Relaxed point defects in SeTeMg2 (I-42d)

Each is one defect in a periodic cell, named by the atoms that it adds and removes. Nearby atoms may have rearranged, and its site needn't be the most stable one. Unless it was free, the lattice is the bulk crystal's, which may come from another functional.

One Se vacancy (Mg24Se11Te12, charge +2), relaxed in r2SCAN+rVV10:
47
Lattice="3.095 -9.2849 -6.1565 3.095 9.2849 -6.1565 9.2849 -3.095 6.1565" pbc="T T T"
Te 9.36 -0.059 -9.161
Se 6.216 -3.184 -9.13
Se 6.142 3.207 -9.142
Mg 4.667 1.712 -7.652
Mg 4.643 -4.509 -7.568
Mg 7.738 -1.729 -7.645
Te 6.226 -6.258 -6.163
Te 6.254 0.038 -6.175
Se 9.262 -3.123 -6.133
Te 12.396 -0.034 -6.089
Te 6.072 6.213 -6.069
Mg 4.562 -1.524 -4.698
Mg 7.91 -4.659 -4.585
Mg 10.608 -1.581 -4.617
Mg 7.945 1.565 -4.604
Mg 4.411 4.553 -4.575
Mg 13.708 -5.072 -4.204
Mg 4.876 -7.333 -4.111
Se 3.177 0.038 -3.164
Se 9.199 6.164 -3.171
Se 9.312 -6.219 -3.082
Te 6.146 -3.123 -3.077
Te 12.374 -3.053 -3.056
Se 9.288 -0.013 -3.092
Te 6.204 3.091 -3.083
Te 12.302 3.06 -3.14
Mg 10.438 -10.596 -1.999
Mg 1.924 -1.761 -2.002
Mg 7.733 -1.395 -1.591
Mg 4.715 1.342 -1.555
Mg 7.679 4.849 -1.551
Mg 7.796 -7.553 -1.479
Mg 10.802 -4.797 -1.53
Mg 10.846 1.301 -1.548
Mg 4.615 -4.734 -1.418
Te 9.299 3.11 -0.108
Se 6.188 -6.189 -0.021
Se 12.377 -6.155 0
Te 9.259 -3.09 -0.024
Se 6.228 -0.02 -0.017
Se 12.372 -0.029 -0.005
Mg 4.788 -1.524 1.442
Mg 11.02 -7.71 1.502
Mg 7.55 -4.623 1.473
Mg 10.989 -1.586 1.48
Mg 7.58 1.584 1.464
Te 9.357 0.059 3.026

One Se vacancy (Mg24Se11Te12, charge -2), relaxed in r2SCAN+rVV10:
47
Lattice="3.095 -9.2849 -6.1565 3.095 9.2849 -6.1565 9.2849 -3.095 6.1565" pbc="T T T"
Se 6.09 -2.96 -9.425
Mg 4.631 -4.418 -7.81
Mg 7.725 -1.773 -7.782
Mg 4.687 1.697 -7.759
Te 6.243 -6.01 -6.179
Se 9.355 -3.079 -6.195
Te 6.223 -0.022 -6.17
Se 3.116 3.054 -6.176
Se 3.109 -3.079 -6.144
Mg 13.976 -4.338 -5.153
Mg 4.544 -8.032 -5.048
Mg 7.996 -4.595 -4.613
Mg 4.484 -1.525 -4.603
Mg 10.733 -1.528 -4.642
Mg 7.894 1.566 -4.606
Mg 4.453 4.673 -4.628
Se 3.18 -6.321 -3.218
Te 6.206 -9.274 -3.063
Se 9.297 -6.216 -3.052
Te 6.219 -3.087 -3.064
Te 12.382 -3.128 -3.082
Se 3.107 0.011 -3.081
Se 9.301 0.005 -3.098
Te 6.205 3.142 -3.055
Mg 4.63 -4.887 -1.612
Mg 10.869 1.399 -1.555
Mg 7.759 -7.61 -1.498
Mg 10.846 -4.805 -1.527
Mg 7.725 -1.324 -1.518
Mg 4.583 1.436 -1.523
Mg 7.922 4.789 -1.462
Mg 10.758 -11.517 -1.125
Mg 1.48 -0.856 -1.085
Te 3.026 -3.147 -0.125
Se 6.198 -6.194 0
Te 9.285 -3.07 -0.016
Se 6.103 -0.019 0.006
Te 9.367 -9.219 0.068
Te 9.186 2.84 0.092
Mg 4.685 -1.62 1.475
Mg 7.581 -4.639 1.556
Mg 10.99 -1.531 1.583
Mg 11.021 -7.663 1.669
Mg 7.531 1.324 1.696
Se 6.148 -3.092 2.987
Te 9.337 -6.007 3.239
Te 9.226 -0.216 3.301

One Se vacancy (Mg24Se11Te12, charge -1, atomic moments summing to 0.3 μB), relaxed in r2SCAN+rVV10:
47
Lattice="3.095 -9.2849 -6.1565 3.095 9.2849 -6.1565 9.2849 -3.095 6.1565" pbc="T T T"
Se 6.113 -2.976 -9.39
Mg 4.635 -4.425 -7.787
Mg 7.716 -1.739 -7.76
Mg 4.659 1.705 -7.749
Te 6.197 -6.104 -6.187
Se 3.099 -3.087 -6.156
Se 9.299 -3.085 -6.186
Te 6.187 -0.018 -6.165
Mg 4.451 -7.975 -4.951
Mg 14.131 -4.378 -4.991
Mg 7.94 -4.634 -4.624
Mg 4.454 -1.536 -4.592
Mg 10.681 -1.534 -4.628
Mg 7.894 1.554 -4.628
Mg 4.454 4.676 -4.64
Se 3.15 -6.302 -3.2
Te 6.181 -9.281 -3.105
Se 9.29 -6.21 -3.07
Te 6.205 -3.094 -3.078
Te 12.393 -3.118 -3.12
Se 9.289 0.016 -3.086
Te 6.178 3.11 -3.088
Se 9.295 6.171 -3.056
Se 3.083 0.004 -3.044
Mg 4.626 -4.867 -1.603
Mg 10.85 -4.808 -1.552
Mg 10.853 1.411 -1.55
Mg 7.744 -7.606 -1.533
Mg 7.737 -1.358 -1.529
Mg 4.624 1.402 -1.522
Mg 7.785 4.766 -1.509
Mg 10.891 -11.381 -1.181
Mg 1.454 -0.997 -1.182
Te 3.072 -3.103 -0.062
Te 9.332 -9.272 0.036
Se 6.201 -6.192 -0.003
Te 9.298 -3.087 -0.012
Se 6.164 -0.017 0.018
Se 12.386 -0.02 -0.019
Te 9.25 2.992 0.065
Mg 4.787 -1.609 1.546
Mg 11.006 -7.692 1.616
Mg 7.589 -4.647 1.566
Mg 11.002 -1.537 1.574
Mg 7.576 1.419 1.643
Te 9.353 -6.048 3.215
Te 9.239 -0.164 3.244

One Se vacancy (Mg24Se11Te12, charge -3, atomic moments summing to 0.3 μB), relaxed in r2SCAN+rVV10:
47
Lattice="3.095 -9.2849 -6.1565 3.095 9.2849 -6.1565 9.2849 -3.095 6.1565" pbc="T T T"
Se 6.121 -3.001 -9.339
Mg 4.662 -4.464 -7.77
Mg 7.77 -1.769 -7.78
Mg 4.671 1.703 -7.751
Se 9.346 -3.098 -6.168
Te 6.254 -0.012 -6.182
Se 3.128 3.069 -6.151
Se 9.279 3.088 -6.167
Te 6.149 -6.139 -6.111
Se 3.104 -3.101 -6.148
Mg 4.275 -8.225 -4.985
Mg 14.15 -4.166 -5.009
Mg 10.749 -1.526 -4.65
Mg 7.938 -4.645 -4.645
Mg 4.515 -1.544 -4.649
Mg 7.888 1.585 -4.587
Mg 4.477 4.692 -4.607
Se 3.153 -6.278 -3.153
Se 3.167 0.015 -3.15
Te 6.213 -9.27 -3.069
Se 9.281 -6.223 -3.062
Te 6.213 -3.1 -3.062
Se 9.307 0.016 -3.094
Te 12.317 -3.118 -3.015
Te 6.236 3.178 -3.007
Mg 4.581 -4.838 -1.564
Mg 7.768 -7.639 -1.489
Mg 10.808 -4.831 -1.506
Mg 7.73 -1.33 -1.529
Mg 4.568 1.44 -1.525
Mg 10.87 1.41 -1.53
Mg 8.006 4.855 -1.414
Mg 1.34 -0.786 -1.273
Te 2.963 -3.071 -0.144
Te 9.4 -9.293 0.001
Te 9.263 -3.075 0.001
Se 6.131 0.01 -0.015
Te 9.295 2.942 0.139
Mg 4.676 -1.586 1.442
Mg 10.997 -7.723 1.633
Mg 7.555 -4.648 1.559
Mg 10.99 -1.526 1.583
Mg 7.583 1.389 1.644
Se 6.131 -3.068 2.938
Te 9.316 -6.086 3.154
Te 9.238 -0.158 3.249
Mg 7.841 -2.352 4.934

One Te vacancy (Mg24Se12Te11, charge +2), relaxed in r2SCAN+rVV10:
47
Lattice="3.095 -9.2849 -6.1565 3.095 9.2849 -6.1565 9.2849 -3.095 6.1565" pbc="T T T"
Se 6.171 -3.145 -9.269
Te 9.234 0.049 -9.189
Mg 4.343 2.08 -8.081
Mg 8.066 -2.083 -8.03
Mg 4.652 -4.536 -7.706
Te 6.186 -6.214 -6.158
Se 15.444 -3.086 -6.17
Te 12.37 -0.05 -6.157
Se 3.101 3.069 -6.15
Se 9.3 -3.15 -6.131
Mg 4.442 -7.743 -4.659
Mg 14.124 -4.656 -4.662
Mg 4.488 4.649 -4.694
Mg 7.892 -4.705 -4.623
Mg 10.694 -1.596 -4.62
Mg 4.109 -1.877 -4.288
Mg 8.292 1.897 -4.268
Se 9.272 -6.195 -3.062
Se 3.155 -6.111 -3.115
Te 12.429 -3.152 -3.055
Te 6.243 -3.039 -3.118
Se 3.06 0.032 -3.07
Se 9.333 -0.038 -3.061
Te 6.149 3.071 -3.104
Se 9.24 6.168 -3.089
Mg 10.81 -11.027 -1.575
Mg 7.774 -7.576 -1.504
Mg 10.789 -4.808 -1.535
Mg 4.673 -4.736 -1.52
Mg 1.492 -1.357 -1.534
Mg 7.722 -1.327 -1.498
Mg 4.638 1.349 -1.506
Mg 10.837 1.394 -1.491
Mg 7.768 4.759 -1.521
Se 12.381 -6.199 -0.059
Se 6.223 -6.145 -0.023
Te 9.283 -3.069 -0.03
Te 3.094 -3.043 -0.014
Se 6.179 0.013 0.027
Te 9.278 3.067 0.022
Mg 10.982 -7.749 1.452
Mg 7.608 -4.579 1.531
Mg 10.957 -1.55 1.531
Mg 4.801 -1.512 1.562
Mg 7.555 1.541 1.574
Te 9.289 -6.215 3.053
Te 9.271 -0.016 3.078

One Te vacancy (Mg24Se12Te11, charge -2), relaxed in r2SCAN+rVV10:
47
Lattice="3.095 -9.2849 -6.1565 3.095 9.2849 -6.1565 9.2849 -3.095 6.1565" pbc="T T T"
Se 6.118 2.914 -9.058
Se 6.271 -2.903 -9.032
Mg 4.665 -4.431 -7.692
Mg 4.637 1.195 -7.181
Mg 7.696 -1.184 -7.138
Se 9.25 -3.192 -6.26
Te 6.186 -6.224 -6.166
Te 12.348 0.02 -6.16
Se 15.457 -3.093 -6.147
Se 3.174 3.181 -6.064
Mg 4.47 -1.086 -5.151
Mg 7.947 1.066 -5.116
Mg 10.509 -1.541 -4.712
Mg 4.454 -7.739 -4.566
Mg 7.874 -4.608 -4.628
Mg 14.1 -4.628 -4.533
Mg 4.501 4.723 -4.443
Te 6.087 -2.918 -3.3
Te 6.293 2.901 -3.271
Te 6.197 -9.297 -3.092
Se 9.283 -6.169 -3.103
Te 12.321 -3.04 -3.14
Se 3.095 -0.02 -3.066
Te 12.384 3.08 -3.073
Se 9.289 6.171 -3.083
Se 9.297 0.009 -3.029
Mg 4.635 -4.751 -1.663
Mg 7.707 -7.541 -1.571
Mg 10.893 -4.819 -1.551
Mg 7.719 -1.409 -1.597
Mg 4.672 1.376 -1.595
Mg 7.702 4.694 -1.632
Mg 10.817 -10.985 -1.528
Mg 1.55 -1.366 -1.534
Mg 10.873 1.331 -1.495
Se 6.175 -6.116 -0.085
Se 12.345 -6.265 0.029
Te 3.095 -3.089 0.005
Te 9.289 -3.106 -0.022
Se 6.205 -0.007 -0.005
Te 9.317 3.101 0.013
Mg 7.566 -4.667 1.511
Mg 11.086 -1.565 1.498
Mg 4.811 -1.545 1.535
Mg 7.583 1.551 1.533
Mg 11.031 -7.855 1.636
Te 9.314 -0.01 3.062

One Te vacancy (Mg24Se12Te11, charge -3, atomic moments summing to 0.2 μB), relaxed in r2SCAN+rVV10:
47
Lattice="3.095 -9.2849 -6.1565 3.095 9.2849 -6.1565 9.2849 -3.095 6.1565" pbc="T T T"
Te 9.227 -0.061 -9.156
Se 6.249 -2.955 -9.12
Se 6.143 2.967 -9.101
Mg 4.679 -4.395 -7.67
Mg 7.448 -1.338 -7.019
Mg 4.801 1.276 -7.041
Se 9.29 -3.177 -6.218
Te 12.357 0.005 -6.164
Te 6.189 -6.222 -6.148
Se 3.116 3.206 -6.126
Mg 4.666 -1.165 -5.279
Mg 7.706 1.119 -5.243
Mg 10.554 -1.55 -4.661
Mg 7.888 -4.595 -4.621
Mg 14.092 -4.623 -4.557
Mg 4.471 -7.747 -4.54
Mg 4.461 4.702 -4.514
Te 6.103 -2.965 -3.234
Te 6.251 2.952 -3.235
Se 9.293 -6.174 -3.092
Te 12.399 -3.002 -3.083
Se 3.159 -0.066 -3.097
Se 9.22 0.042 -3.112
Te 12.379 3.088 -3.072
Mg 7.703 -7.558 -1.567
Mg 4.663 -4.781 -1.631
Mg 10.91 -4.785 -1.557
Mg 7.719 -1.385 -1.601
Mg 4.657 1.375 -1.591
Mg 7.682 4.72 -1.622
Mg 10.841 -10.98 -1.538
Mg 1.587 -1.365 -1.548
Mg 10.802 1.333 -1.545
Se 6.204 -6.134 -0.06
Se 12.31 -6.266 0.013
Te 3.111 -3.098 0.005
Te 9.297 -3.08 -0.024
Se 0.006 0.003 -0.003
Se 6.193 -0.004 0.02
Te 9.294 3.115 0.002
Mg 7.578 -4.654 1.5
Mg 11.162 -1.6 1.478
Mg 7.598 1.544 1.546
Mg 11.032 -7.838 1.616
Mg 4.769 -1.523 1.573
Se 6.198 -3.105 3.073
Te 9.356 -0.022 3.055

One Mg vacancy (Mg23Se12Te12, charge -2), relaxed in r2SCAN+rVV10:
47
Lattice="3.095 -9.2849 -6.1565 3.095 9.2849 -6.1565 9.2849 -3.095 6.1565" pbc="T T T"
Se 6.188 -3.088 -9.234
Se 6.222 3.05 -9.24
Mg 7.819 -1.651 -7.786
Mg 4.693 1.775 -7.732
Mg 4.731 -4.526 -7.634
Se 3.129 -9.251 -6.155
Se 3.101 -3.108 -6.158
Se 9.287 -3.088 -6.173
Te 6.187 -0.022 -6.167
Te 6.095 -6.266 -6.06
Se 3.09 3.096 -6.146
Mg 7.851 -4.696 -4.716
Mg 14.177 -4.568 -4.664
Mg 4.476 -1.559 -4.61
Mg 10.69 -1.552 -4.637
Mg 7.902 1.541 -4.647
Mg 4.482 4.674 -4.622
Te 6.098 -9.203 -3.202
Se 9.269 -6.18 -3.09
Te 6.206 -3.107 -3.08
Te 12.385 -3.098 -3.071
Se 3.099 -0.004 -3.073
Se 9.292 0.001 -3.083
Te 6.187 3.081 -3.08
Mg 7.67 -7.648 -1.626
Mg 4.581 -4.857 -1.584
Mg 10.843 -4.837 -1.55
Mg 7.745 4.821 -1.553
Mg 10.875 -11.064 -1.495
Mg 7.722 -1.376 -1.547
Mg 1.49 -1.342 -1.495
Mg 4.566 1.446 -1.463
Mg 10.844 1.4 -1.541
Te 9.286 -9.274 -0.026
Se 6.194 -6.2 -0.019
Te 3.114 -3.085 -0.009
Te 9.294 -3.093 -0.006
Se 6.187 0 -0.007
Te 9.289 3.108 0.014
Mg 7.563 -4.659 1.527
Mg 7.555 1.547 1.543
Mg 11.078 -7.825 1.58
Mg 4.755 -1.487 1.608
Mg 11 -1.541 1.567
Te 9.306 -6.203 3.045
Se 6.196 -3.095 3.057
Te 9.279 0.014 3.086

One Mg vacancy (Mg23Se12Te12, charge -1, atomic moments summing to 0.6 μB), relaxed in r2SCAN+rVV10:
47
Lattice="3.095 -9.2849 -6.1565 3.095 9.2849 -6.1565 9.2849 -3.095 6.1565" pbc="T T T"
Se 6.151 -3.134 -9.182
Mg 7.715 -1.573 -7.844
Mg 4.668 1.805 -7.755
Mg 4.679 -4.601 -7.565
Se 9.225 -3.025 -6.252
Te 6.172 0.026 -6.178
Se 9.252 3.114 -6.16
Se 3.143 -9.266 -6.126
Se 3.112 -3.141 -6.134
Te 6.176 -6.429 -5.946
Mg 7.909 -4.657 -4.679
Mg 14.154 -4.59 -4.653
Mg 10.656 -1.548 -4.657
Mg 4.494 -1.57 -4.62
Mg 7.886 1.555 -4.62
Mg 4.457 4.666 -4.613
Te 6.165 -9.045 -3.295
Se 3.134 -6.238 -3.114
Se 9.335 -6.147 -3.097
Te 6.209 -3.124 -3.084
Te 12.379 -3.077 -3.094
Se 3.103 -0.038 -3.077
Se 9.286 0.003 -3.095
Te 6.143 3.082 -3.049
Mg 7.723 -7.495 -1.587
Mg 4.548 -4.841 -1.584
Mg 7.772 -1.416 -1.561
Mg 10.873 -11.086 -1.477
Mg 10.896 -4.819 -1.534
Mg 1.466 -1.36 -1.511
Mg 4.632 1.32 -1.489
Mg 10.828 1.399 -1.544
Mg 7.717 4.825 -1.549
Te 9.241 -9.277 -0.071
Te 3.087 -3.074 0.01
Te 9.31 -3.121 0.007
Se 6.268 -0.023 -0.006
Se 12.365 0.011 0.004
Te 9.281 3.121 0.003
Mg 7.543 -4.641 1.541
Mg 4.804 -1.495 1.529
Mg 11.031 -7.838 1.577
Mg 11.024 -1.561 1.552
Mg 7.611 1.543 1.561
Te 9.28 -6.209 3.038
Se 6.161 -3.073 3.07
Te 9.309 -0.032 3.112

One interstitial Se atom (Mg24Se13Te12, charge -1, atomic moments summing to 0.6 μB), loosely relaxed in r2SCAN+rVV10:
49
Lattice="3.095 -9.2849 -6.1565 3.095 9.2849 -6.1565 9.2849 -3.095 6.1565" pbc="T T T"
Se 6.446 -2.996 -9.072
Mg 4.618 -4.522 -7.897
Mg 4.81 1.624 -7.866
Mg 7.86 -1.53 -7.61
Se 3.284 2.954 -6.395
Te 6.209 -6.167 -6.228
Se 3.148 -3.102 -6.198
Se 9.283 -3.001 -6.089
Te 12.351 -0.078 -6.075
Te 6.251 0.061 -6.095
Se 3.124 9.052 -6.012
Mg 4.513 -7.765 -4.72
Mg 4.315 4.652 -4.721
Mg 14.064 -4.994 -4.571
Mg 7.925 -4.65 -4.639
Mg 4.469 -1.509 -4.638
Mg 7.986 1.607 -4.577
Mg 10.665 -1.547 -4.462
Se 3.213 -6.183 -3.17
Te 6.087 3.109 -3.228
Te 6.286 -9.204 -3.119
Se 9.385 -6.145 -3.089
Te 12.459 -3.198 -3.122
Te 6.214 -3.067 -3.083
Se 3.078 0.072 -3.111
Te 12.391 3.047 -3.078
Se 9.311 0.061 -2.987
Mg 7.412 5.032 -1.816
Mg 7.871 -7.57 -1.559
Mg 1.561 -1.372 -1.598
Mg 4.683 1.402 -1.573
Mg 4.687 -4.811 -1.539
Mg 10.867 -4.745 -1.481
Mg 7.761 -1.36 -1.516
Mg 10.799 1.434 -1.317
Mg 10.499 -11.569 -1.187
Te 9.086 3.493 -0.365
Se 6.277 -6.199 -0.032
Te 3.11 -3.084 -0.036
Se 6.295 0.122 -0.01
Te 9.33 -3.013 0.072
Mg 4.846 -1.439 1.418
Mg 11.047 -7.746 1.501
Mg 7.613 -4.645 1.543
Mg 10.958 -1.289 1.618
Mg 7.796 1.62 1.552
Se 10.371 1.318 1.696
Se 6.086 -3.087 2.918
Te 8.877 -0.336 3.622

One interstitial Te atom (Mg24Se12Te13, charge -1, atomic moments summing to 0.6 μB), relaxed in r2SCAN+rVV10:
49
Lattice="3.095 -9.2849 -6.1565 3.095 9.2849 -6.1565 9.2849 -3.095 6.1565" pbc="T T T"
Se 6.441 -0.112 -12.079
Se 6.467 -3.104 -9.085
Mg 4.576 -4.572 -7.994
Mg 4.765 1.636 -7.756
Mg 7.832 -1.628 -7.558
Se 3.188 -3.162 -6.27
Se 3.234 3.004 -6.264
Te 6.205 -6.125 -6.217
Te 12.414 -0.152 -6.094
Te 6.253 0.03 -6.07
Se 9.311 3.105 -6.097
Se 9.303 -3.036 -6.016
Mg 4.475 -1.58 -4.659
Mg 4.46 4.635 -4.689
Mg 4.626 -7.688 -4.583
Mg 7.92 -4.689 -4.602
Mg 14.237 -4.806 -4.526
Mg 7.974 1.575 -4.525
Mg 10.703 -1.528 -4.444
Se 3.107 0.034 -3.17
Se 3.187 -6.195 -3.087
Te 12.461 -3.192 -3.074
Te 6.224 -3.081 -3.071
Te 6.151 3.104 -3.131
Te 6.276 -9.239 -3.001
Se 9.257 -6.238 -2.992
Se 9.346 0.08 -2.94
Mg 7.425 5.13 -1.817
Mg 1.529 -1.328 -1.645
Mg 4.601 1.418 -1.592
Mg 4.7 -4.816 -1.525
Mg 10.863 -4.834 -1.521
Mg 7.76 -1.356 -1.497
Mg 7.795 -7.601 -1.376
Mg 10.913 1.522 -1.413
Mg 10.59 -11.682 -1.196
Te 9.698 4.095 -0.836
Te 3.029 -3.117 -0.133
Se 6.164 0.072 -0.059
Te 9.31 -3.088 -0.001
Mg 4.627 -1.433 1.308
Mg 11.127 -7.819 1.431
Te 9.812 1.875 1.355
Mg 10.929 -1.392 1.537
Mg 7.555 -4.587 1.606
Mg 7.331 1.049 2.023
Se 6.007 -2.903 2.799
Te 9.414 -6.237 2.918
Te 9.099 -0.592 3.531

One interstitial Mg atom (Mg25Se12Te12, charge +1, atomic moments summing to 0.3 μB), relaxed in r2SCAN+rVV10:
49
Lattice="3.095 -9.2849 -6.1565 3.095 9.2849 -6.1565 9.2849 -3.095 6.1565" pbc="T T T"
Se 6.104 -3.211 -9.357
Te 9.252 -0.047 -9.256
Mg 7.695 -1.72 -7.705
Mg 4.752 1.724 -7.723
Mg 4.646 -4.475 -7.492
Se 9.218 -3.077 -6.175
Te 6.166 -0.041 -6.17
Te 12.346 0.012 -6.16
Te 6.26 -6.198 -6.13
Se 3.24 3.102 -6.082
Mg 10.636 -1.55 -4.654
Mg 7.926 1.517 -4.679
Mg 4.501 -7.714 -4.63
Mg 7.927 -4.628 -4.574
Mg 14.075 -4.448 -4.6
Mg 4.471 -1.548 -4.57
Mg 4.776 4.611 -4.628
Se 3.123 -6.166 -3.12
Se 9.297 -6.209 -3.073
Te 6.221 -3.07 -3.064
Se 3.079 0.012 -3.07
Se 9.252 -0.034 -3.131
Te 12.346 -3.027 -3.022
Te 12.321 3.033 -3.026
Te 6.311 3.057 -3.015
Mg 7.707 -7.586 -1.57
Mg 4.675 -4.806 -1.573
Mg 1.525 -1.405 -1.576
Mg 4.652 1.373 -1.554
Mg 7.695 4.991 -1.598
Mg 10.828 -4.823 -1.534
Mg 7.775 -1.358 -1.508
Mg 10.729 1.276 -1.544
Mg 10.749 -11.069 -1.434
Te 3.159 -3.043 -0.055
Se 6.183 -6.204 -0.033
Te 9.259 -3.144 0.003
Se 0.047 0.014 -0.012
Se 6.204 0.025 -0.014
Te 9.244 3.283 -0.012
Se 12.351 -6.16 0.051
Mg 10.776 1.463 1.427
Mg 7.558 -4.7 1.54
Mg 10.964 -1.635 1.503
Mg 4.842 -1.511 1.514
Mg 7.541 1.556 1.509
Mg 10.964 -7.736 1.552
Se 6.225 -3.06 3.028
Te 9.267 -0.003 3.214

Se in place of one Mg atom (Mg23Se13Te12, charge -2), relaxed in r2SCAN+rVV10:
48
Lattice="3.095 -9.2849 -6.1565 3.095 9.2849 -6.1565 9.2849 -3.095 6.1565" pbc="T T T"
Se 6.231 -3.154 -9.145
Mg 7.813 -1.699 -7.708
Mg 4.744 1.806 -7.705
Mg 4.771 -4.509 -7.521
Te 6.184 6.1 -6.226
Se 3.146 -3.058 -6.103
Se 9.382 -3.052 -6.145
Te 6.224 -0.001 -6.123
Se 3.132 3.085 -6.102
Te 6.186 -6.214 -5.964
Se 4.101 -9.275 -5.161
Mg 7.934 -4.606 -4.679
Mg 14.36 -4.526 -4.587
Mg 10.758 -1.521 -4.599
Mg 7.95 1.553 -4.599
Mg 4.527 4.641 -4.56
Mg 4.491 -1.503 -4.53
Te 6.224 -9.281 -3.085
Se 3.175 -6.242 -3.097
Se 9.326 -6.114 -3.065
Te 12.477 -3.071 -3.067
Te 6.25 -3.065 -3.044
Se 3.094 0.031 -2.977
Se 9.349 0.015 -3.046
Te 6.257 3.093 -3.017
Mg 10.56 -10.679 -1.829
Mg 7.688 -7.475 -1.598
Mg 4.628 -4.865 -1.609
Mg 10.923 -4.783 -1.528
Mg 7.772 -1.343 -1.508
Mg 10.899 1.423 -1.497
Mg 7.855 4.841 -1.512
Mg 4.597 1.499 -1.43
Mg 1.49 -1.268 -1.33
Se 11.558 5.911 -0.762
Te 9.241 -9.133 -0.002
Se 6.201 -6.149 0.022
Te 9.337 -3.074 0.025
Se 6.197 0.021 0.006
Te 9.331 3.095 0.076
Mg 4.681 -1.529 1.429
Mg 7.562 1.598 1.528
Mg 11.124 -7.796 1.607
Mg 7.634 -4.651 1.581
Mg 11.027 -1.532 1.612
Se 6.082 -3.063 2.902
Te 9.38 -6.219 3.072
Te 9.348 0.135 3.074

Se in place of one Mg atom (Mg23Se13Te12, charge -4), relaxed in r2SCAN+rVV10:
48
Lattice="3.095 -9.2849 -6.1565 3.095 9.2849 -6.1565 9.2849 -3.095 6.1565" pbc="T T T"
Se 6.268 -2.939 -9.371
Te 9.559 -0.066 -8.638
Mg 4.694 -4.263 -7.798
Mg 4.824 1.803 -7.693
Mg 7.866 -1.842 -7.568
Te 6.097 5.902 -6.352
Te 6.288 -5.615 -6.173
Se 3.128 -3.005 -6.165
Se 3.128 3.074 -6.157
Te 6.278 -0.017 -6.114
Se 9.56 -3.127 -6.036
Se 9.357 3.135 -5.983
Mg 14.05 -4.573 -4.74
Mg 4.539 -1.51 -4.613
Mg 10.813 -1.426 -4.622
Mg 4.566 4.568 -4.551
Mg 8.041 -4.507 -4.521
Mg 7.871 1.621 -4.505
Se 3.058 -0.01 -3.243
Se 3.357 -6.397 -3.112
Se 9.31 -6.15 -2.951
Te 6.223 -3.032 -2.98
Te 12.451 -3.042 -3.007
Se 9.337 0.024 -3.046
Te 6.139 3.023 -2.877
Mg 10.421 -10.896 -1.842
Mg 4.724 -4.985 -1.552
Mg 8.001 4.827 -1.575
Mg 10.849 -4.709 -1.476
Mg 1.43 -1.243 -1.456
Mg 7.679 -1.233 -1.476
Mg 10.921 1.452 -1.529
Mg 7.886 -7.512 -1.245
Mg 4.019 1.257 -1.114
Se 11.326 5.619 -0.845
Te 9.223 -3.026 0.013
Se 6.074 0.029 0.026
Te 9.173 2.878 0.099
Te 9.559 -9.202 0.153
Se 2.211 0.237 0.35
Mg 4.101 -1.24 1.275
Mg 10.982 -1.515 1.518
Mg 7.424 1.444 1.627
Mg 11.377 -7.818 1.68
Mg 7.572 -4.543 1.728
Se 5.827 -2.948 2.688
Te 9.416 -6.28 2.955
Te 9.3 0.03 3.134

Se in place of one Mg atom (Mg23Se13Te12, charge -1, atomic moments summing to 0.6 μB), relaxed in r2SCAN+rVV10:
48
Lattice="3.095 -9.2849 -6.1565 3.095 9.2849 -6.1565 9.2849 -3.095 6.1565" pbc="T T T"
Se 7.531 -0.116 -11.083
Se 6.208 -3.145 -9.142
Te 9.459 -0.075 -9.106
Mg 4.717 1.828 -7.713
Mg 7.76 -1.733 -7.645
Mg 4.716 -4.538 -7.547
Te 6.16 6.134 -6.212
Se 3.117 -3.073 -6.13
Se 9.318 -3.1 -6.112
Te 6.209 0.029 -6.147
Se 3.114 3.116 -6.127
Te 6.103 -6.3 -5.981
Mg 7.852 -4.661 -4.663
Mg 4.486 -1.51 -4.594
Mg 10.695 -1.531 -4.595
Mg 7.929 1.567 -4.603
Mg 4.491 4.641 -4.563
Mg 14.314 -4.503 -4.536
Se 3.164 -6.269 -3.136
Se 9.324 -6.113 -3.089
Te 6.204 -3.066 -3.066
Te 12.452 -3.041 -3.069
Se 9.326 0.039 -3.055
Se 3.115 0.051 -3.052
Te 6.229 3.109 -3.026
Mg 10.594 -10.72 -1.796
Mg 4.589 -4.857 -1.641
Mg 7.746 -7.386 -1.531
Mg 10.91 -4.775 -1.547
Mg 1.551 -1.29 -1.493
Mg 7.754 -1.341 -1.546
Mg 10.872 1.444 -1.506
Mg 4.592 1.482 -1.46
Mg 7.798 4.839 -1.504
Se 11.851 6.064 -0.543
Te 9.219 -9.171 -0.003
Se 6.159 -6.118 0.012
Te 9.311 -3.072 -0.009
Se 6.205 0.038 -0.012
Te 9.36 3.164 0.065
Mg 4.783 -1.566 1.417
Mg 7.616 -4.636 1.548
Mg 7.583 1.624 1.499
Mg 11.103 -7.796 1.593
Mg 11.011 -1.526 1.555
Se 6.124 -3.089 2.967
Te 9.321 0.11 3.04
Te 9.346 -6.197 3.05

Se in place of one Mg atom (Mg23Se13Te12, charge -3, atomic moments summing to 0.6 μB), relaxed in r2SCAN+rVV10:
48
Lattice="3.095 -9.2849 -6.1565 3.095 9.2849 -6.1565 9.2849 -3.095 6.1565" pbc="T T T"
Se 6.278 -3.111 -9.169
Mg 7.907 -1.711 -7.697
Mg 4.792 1.766 -7.685
Mg 4.809 -4.477 -7.556
Se 9.522 -3.082 -6.17
Se 3.181 -3.059 -6.094
Te 6.275 -0.026 -6.08
Se 3.192 3.065 -6.078
Te 6.246 -6.164 -5.996
Se 4.054 -9.231 -5.308
Mg 8.032 -4.604 -4.701
Mg 14.403 -4.497 -4.714
Mg 10.794 -1.525 -4.571
Mg 7.972 1.574 -4.554
Mg 4.506 -1.501 -4.496
Mg 4.602 4.655 -4.549
Te 6.294 -3.087 -3.053
Te 12.513 -3.096 -3.054
Te 6.179 -9.118 -2.99
Se 3.228 -6.249 -3.05
Se 9.339 -6.131 -3.014
Se 3.074 0.029 -2.972
Se 9.364 -0.01 -3.019
Te 6.386 3.202 -2.966
Mg 10.454 -10.806 -1.877
Mg 4.672 -4.856 -1.555
Mg 7.746 -7.463 -1.464
Mg 10.937 -4.776 -1.5
Mg 7.756 -1.343 -1.477
Mg 10.922 1.404 -1.459
Mg 4.632 1.576 -1.519
Mg 1.252 -1.214 -1.367
Mg 8.293 4.923 -1.445
Se 11.002 5.528 -1.06
Te 2.98 -3.156 -0.201
Te 9.322 -9.182 0.026
Se 6.123 0.045 -0.044
Se 6.237 -6.103 0.106
Te 9.333 -3.07 0.057
Te 9.287 2.861 0.225
Mg 4.37 -1.329 1.287
Mg 11.192 -7.831 1.618
Mg 11.039 -1.523 1.611
Mg 7.49 1.441 1.643
Mg 7.574 -4.524 1.73
Se 5.845 -2.853 2.649
Te 9.361 -6.281 2.996
Te 9.345 0.028 3.189
